Relaxed structures: Im-3m W(111) on P63/mcm Ti5Si3(0001)

3 cells of W(111) on 1 of Ti5Si3(0001), with [11-2] along [11-20]; the film is strained by −3.9% and −3.9% in the plane and +3.7% along its normal. The learned potential PET-MAD placed the film on the substrate, for up to three pairs of terminations. DFT then relaxed up to 6 Å on each side of the interface, with the rest of the substrate held and the rest of the film rigid, and the same atoms of each slab alone.

The interface (Si15Ti25W39), relaxed in r2SCAN+rVV10:
79
Lattice="7.44 0 0 -3.72 6.4432 0 0 0 38.4" pbc="T T F"
Si 2.897 0.001 7.441
Si -1.446 2.507 7.442
Si 2.274 3.939 7.443
Ti 5.627 0.003 7.542
Ti 0.911 1.574 7.537
Ti -2.811 4.874 7.541
Ti 3.72 2.148 8.507
Ti -0.001 4.296 8.506
Si 4.505 0 9.925
Si 1.468 2.542 9.923
Si -2.252 3.9 9.925
Ti -0.922 1.597 9.962
Ti 2.799 4.844 9.963
Ti -1.875 6.442 9.96
Ti 3.72 2.148 11.195
Ti 0 4.295 11.195
Si 2.918 0 12.475
Ti 5.58 0 12.475
Ti 0.93 1.611 12.475
Si -1.459 2.527 12.475
Si 2.261 3.916 12.475
Ti -2.79 4.832 12.475
Ti 3.72 2.148 13.748
Ti 0 4.296 13.748
Ti 1.844 0 15.005
Si 4.518 0.001 15.035
Ti -0.923 1.598 15.005
Si 1.46 2.53 15.036
Si -2.259 3.913 15.035
Ti 2.797 4.846 15.005
Ti 3.72 2.148 16.265
Ti -0.001 4.296 16.265
Si 2.913 0.001 17.441
Si -1.457 2.524 17.441
Si 2.263 3.922 17.439
Ti 5.508 0.001 17.719
Ti 0.966 1.674 17.716
Ti -2.755 4.772 17.719
Ti 3.72 2.148 18.907
Ti -0.001 4.297 18.907
W 2.407 0 19.912
W 6.234 2.086 19.912
W 2.513 4.355 19.911
W 1.243 2.156 20.798
W 4.962 4.286 20.796
W 1.228 6.442 20.796
W 3.718 2.146 21.776
W -0.003 4.295 21.776
W 3.717 6.442 21.765
W 6.198 2.147 22.716
W 2.478 4.295 22.717
W -1.242 6.442 22.716
W 1.238 2.147 23.673
W 4.958 4.295 23.672
W 1.238 6.442 23.672
W 7.438 -0.001 24.611
W 3.718 2.147 24.613
W -0.002 4.295 24.613
W 2.478 0 25.579
W 6.198 2.147 25.579
W 2.478 4.295 25.579
W 4.958 0 26.525
W 1.238 2.148 26.525
W 4.958 4.295 26.525
W 7.438 0 27.471
W 3.718 2.148 27.471
W -0.002 4.295 27.471
W 2.478 0 28.425
W 6.198 2.148 28.425
W 2.479 4.295 28.425
W 1.239 2.147 29.387
W 4.959 4.294 29.387
W 1.239 6.442 29.387
W 0.001 0 30.253
W 3.721 2.147 30.253
W 0.001 4.295 30.253
W 2.478 0.001 31.042
W 6.198 2.149 31.042
W 2.478 4.297 31.042

The strained slab of Im-3m W(111) alone (W39), relaxed in r2SCAN+rVV10:
39
Lattice="7.44 0 0 -3.72 6.4432 0 0 0 24" pbc="T T F"
W 6.192 2.146 6.53
W 2.472 4.294 6.53
W -1.248 6.441 6.53
W 4.953 0 7.322
W 1.233 2.148 7.322
W 4.953 4.296 7.322
W 7.434 0.001 8.138
W 3.714 2.149 8.138
W -0.006 4.297 8.138
W 2.475 0.003 9.142
W 6.195 2.151 9.142
W 2.475 4.298 9.142
W 4.955 0.003 10.073
W 1.235 2.15 10.073
W 4.955 4.298 10.073
W 7.436 0.005 11.04
W 3.716 2.153 11.04
W -0.004 4.301 11.04
W 2.476 0.005 11.998
W -1.244 2.153 11.998
W 2.476 4.301 11.998
W 4.957 0.005 12.944
W 1.237 2.153 12.944
W -2.483 4.301 12.944
W -0.003 0.006 13.891
W 3.717 2.153 13.891
W -0.003 4.301 13.891
W 2.477 0.006 14.844
W -1.243 2.153 14.844
W 2.477 4.301 14.844
W 4.958 0.004 15.806
W 1.238 2.152 15.806
W -2.482 4.3 15.806
W 0 0.005 16.672
W 3.719 2.153 16.672
W 0 4.301 16.672
W 2.477 0.007 17.462
W -1.243 2.155 17.462
W 2.477 4.302 17.462

The interface (Si15Ti25W39), relaxed in r2SCAN+rVV10:
79
Lattice="7.44 0 0 -3.72 6.4432 0 0 0 38.4" pbc="T T F"
Ti 3.717 2.154 7.216
Ti -0.004 4.294 7.215
Si 2.938 0.001 8.39
Si -1.47 2.546 8.395
Si 2.251 3.902 8.392
Ti 5.593 0.002 8.635
Ti 0.925 1.598 8.634
Ti -2.797 4.849 8.634
Ti 3.72 2.147 9.713
Ti -0.001 4.296 9.712
Ti -0.928 1.607 11.014
Ti 2.793 4.834 11.015
Ti -1.861 6.441 11.014
Si 1.461 2.529 11.054
Si -2.259 3.912 11.054
Si 0.801 6.442 11.055
Ti 3.72 2.148 12.291
Ti -0.001 4.295 12.291
Si 2.918 0 13.569
Ti 5.58 0 13.569
Ti 0.93 1.611 13.569
Si -1.459 2.527 13.569
Si 2.261 3.916 13.569
Ti -2.79 4.832 13.569
Ti 3.72 2.148 14.852
Ti 0 4.296 14.852
Ti 1.856 0 16.114
Si 4.519 0 16.131
Ti -0.929 1.608 16.114
Si 1.459 2.529 16.13
Si -2.26 3.914 16.131
Ti 2.791 4.835 16.113
Ti 3.719 2.149 17.414
Ti 0.001 4.295 17.414
Si 2.877 0.001 18.574
Si -1.439 2.493 18.574
Si 2.281 3.952 18.576
Ti 5.405 0.001 18.79
Ti 1.017 1.763 18.789
Ti -2.703 4.681 18.791
W 3.719 2.148 20.053
W -0.001 4.295 20.053
W 3.718 6.442 20.36
W 6.196 2.15 21.083
W 2.476 4.291 21.085
W -1.238 6.441 21.083
W 4.938 0 22.021
W 1.249 2.165 22.022
W 4.969 4.278 22.021
W 3.718 2.147 22.948
W -0.002 4.295 22.948
W -0.001 0.001 23.008
W 2.484 0.001 23.929
W -1.243 2.152 23.929
W 2.477 4.293 23.929
W 4.96 0 24.865
W 1.239 2.148 24.864
W -2.481 4.297 24.865
W -0.001 0 25.83
W 3.719 2.148 25.83
W -0.001 4.296 25.83
W 2.479 0 26.776
W -1.241 2.148 26.776
W 2.479 4.296 26.776
W 4.96 0.001 27.722
W 1.24 2.148 27.722
W -2.48 4.296 27.722
W 0 0 28.676
W 3.72 2.148 28.676
W 0 4.296 28.676
W 2.481 -0.001 29.638
W -1.24 2.147 29.638
W 2.48 4.295 29.638
W 4.962 0 30.504
W 1.242 2.148 30.504
W -2.478 4.296 30.504
W -0.001 0.002 31.293
W 3.719 2.15 31.293
W -0.001 4.297 31.293

The interface (Si15Ti25W39), relaxed in r2SCAN+rVV10:
79
Lattice="7.44 0 0 -3.72 6.4432 0 0 0 38.4" pbc="T T F"
Ti 3.716 2.153 6.874
Si 2.938 0.02 8.027
Si 5.954 2.535 8.027
Si 2.268 3.892 8.032
Ti 5.614 0.019 8.259
Ti 0.928 1.572 8.259
Ti 4.617 4.86 8.26
Ti -0.003 4.296 9.204
Ti 3.721 2.148 9.356
Ti 1.859 0.005 10.621
Ti 6.507 1.605 10.621
Si 1.445 2.544 10.646
Si -2.24 3.919 10.646
Ti 2.797 4.831 10.621
Si 0.795 6.422 10.646
Ti 3.719 2.148 11.895
Ti -0.001 4.295 11.898
Si 2.918 0 13.171
Ti 5.58 0 13.171
Ti 0.93 1.611 13.171
Si -1.459 2.527 13.171
Si 2.261 3.916 13.171
Ti -2.79 4.832 13.171
Ti 3.721 2.149 14.44
Ti 0 4.296 14.471
Ti 1.83 0.014 15.679
Ti 6.514 1.579 15.677
Ti 2.817 4.851 15.677
Si 1.44 2.558 15.76
Si -2.224 3.918 15.761
Si 0.785 6.412 15.759
Ti 3.72 2.148 16.905
Ti 0 4.296 17.173
Si 2.894 0.066 18.059
Si 5.938 2.473 18.057
Si 2.331 3.907 18.056
Ti 0.955 1.694 18.409
Ti -2.728 4.77 18.413
Ti 1.779 6.424 18.41
Ti 3.722 2.15 19.546
W -1.153 2.213 20.495
W 2.384 4.341 20.493
W -1.227 6.339 20.496
W 4.974 0.031 21.393
W 1.261 2.124 21.392
W 4.929 4.292 21.394
W 0.001 0.002 22.312
W 3.721 2.15 22.366
W 0.002 4.297 22.357
W -1.232 2.155 23.295
W 2.474 4.302 23.295
W -1.238 6.438 23.294
W 4.965 0.003 24.244
W 1.24 2.149 24.244
W -2.478 4.302 24.244
W 0.002 0.004 25.183
W 3.722 2.151 25.189
W 0.002 4.299 25.191
W 2.482 0.004 26.15
W -1.238 2.152 26.15
W 2.482 4.299 26.15
W 4.962 0.004 27.096
W 1.242 2.152 27.096
W -2.478 4.299 27.096
W 0.003 0.004 28.043
W 3.723 2.152 28.043
W 0.003 4.299 28.043
W 2.483 0.004 28.996
W -1.237 2.152 28.996
W 2.483 4.299 28.996
W 4.963 0.003 29.958
W 1.243 2.151 29.958
W -2.477 4.298 29.958
W 0.005 0.004 30.824
W 3.725 2.152 30.824
W 0.005 4.299 30.824
W 2.482 0.005 31.613
W -1.238 2.153 31.613
W 2.482 4.301 31.613
